Relaxed point defects in TiSi9N16Ge2 (Pm)

Each is one defect in a periodic cell, named by the atoms that it adds and removes. Nearby atoms may have rearranged, and its site needn't be the most stable one. Unless it was free, the lattice is the bulk crystal's, which may come from another functional.

Ge in place of one N atom (Ge9N63Si36Ti4, charge -2, atomic moments summing to 0.5 μB), loosely relaxed in r2SCAN:
112
Lattice="3.8757 5.908 -6.6696 3.8757 -5.908 -6.6696 -11.7281 0 -6.6543" pbc="T T T"
Si -3.67 0 -17.267
N -3.786 -0.013 -15.567
N 3.732 0.006 -15.594
N -1.022 0 -15.498
N -6.612 -1.378 -15.374
Ti -5.589 -2.858 -14.897
Si 2.151 0.007 -14.89
Ti -5.586 0.138 -14.777
Ti -5.673 2.709 -14.801
Si -2.441 -2.957 -14.488
Si -2.462 -0.005 -14.494
Si 5.099 0.008 -14.538
Si -2.488 2.953 -14.496
N -2.425 -1.484 -13.53
N -2.44 1.474 -13.531
Ge -7.611 1.359 -13.379
N 2.288 0.008 -13.157
N -5.317 -2.953 -12.982
N -5.152 -0.03 -12.896
N -5.175 2.967 -12.927
Si 2.319 -1.472 -12.224
Si 2.339 1.478 -12.191
Si -5.324 -4.436 -12.105
Si -5.28 -1.502 -12.055
Si -5.204 1.479 -12.074
Si -5.28 4.441 -12.083
Si -2.317 -4.431 -11.789
Si -2.305 -1.484 -11.789
Ge 5.459 -1.473 -11.789
Si -2.286 1.478 -11.794
Ge 5.478 1.476 -11.816
Si -2.306 4.435 -11.794
N -1.471 -0.006 -11.356
N -1.469 2.96 -11.361
N -1.471 -2.961 -11.347
N 6.45 0 -11.318
N 0.923 -1.476 -11.162
N 3.71 -1.476 -11.222
N -6.77 1.471 -11.199
N 0.905 1.479 -11.184
N 3.749 1.473 -11.211
N -6.764 -4.432 -11.122
N -3.908 -4.434 -11.078
N -6.758 -1.485 -11.12
N -6.752 4.431 -11.137
N -3.879 4.459 -11.052
N -3.873 -1.518 -11.036
N -3.843 1.48 -11.022
Si 0.119 0.004 -10.651
Si -7.556 -2.963 -10.583
Si 0.121 -2.954 -10.644
Si -7.546 -0.027 -10.586
Si -7.539 2.976 -10.599
Si 0.121 2.957 -10.649
Si -4.127 -4.429 -9.358
Ge 3.442 -1.423 -9.408
Si -4.11 -1.485 -9.331
Si -4.09 1.476 -9.324
Ge 3.728 1.517 -9.339
Si -4.11 4.437 -9.344
N 2.509 2.921 -8.976
N -7.704 -2.962 -8.885
N -0.139 -2.946 -8.92
N 2.58 -2.935 -8.886
N -7.632 0.015 -8.897
N -0.15 -0.01 -8.936
N 2.556 0.08 -8.934
N -7.631 2.937 -8.907
N -0.164 2.973 -8.937
N -4.913 -2.955 -8.828
N -4.885 0.002 -8.825
N -4.885 2.952 -8.829
N -2.534 -4.426 -8.668
N -10.5 -1.595 -8.662
N -2.53 -1.478 -8.635
N -10.431 1.481 -8.623
N -2.52 1.476 -8.631
N -2.533 4.436 -8.643
Si -1.72 -2.956 -8.215
Ti -9.477 -0.097 -8.246
Si -1.715 -0.001 -8.209
Si -1.724 2.959 -8.211
Si 1.227 -2.936 -7.863
Si 1.22 0.028 -7.888
Si 1.207 2.953 -7.895
Si -6.318 0.002 -7.814
N 1.279 -4.42 -6.97
N 1.292 -1.448 -6.953
N 1.116 1.492 -6.959
N 1.286 4.427 -6.962
N -6.31 -1.474 -6.864
N -6.304 1.478 -6.86
N -1.583 -2.957 -6.482
N -1.588 0.001 -6.479
N -1.596 2.958 -6.481
N -9.195 -0.005 -6.327
Si -1.555 -1.477 -5.548
Si -1.519 1.48 -5.537
Ge 1.648 1.471 -5.161
Ge 1.581 -1.479 -5.107
N -5.349 0.006 -4.681
N 2.565 -2.957 -4.638
N -2.958 -1.47 -4.498
N -0.165 -1.472 -4.542
N -2.938 1.48 -4.485
N -0.115 1.483 -4.534
N 2.513 2.972 -4.492
N 2.48 -0.023 -4.417
Si -3.757 0.006 -3.979
Ge -0.436 -1.498 -2.726
Ge -0.371 1.494 -2.722
N -1.298 0.018 -2.217
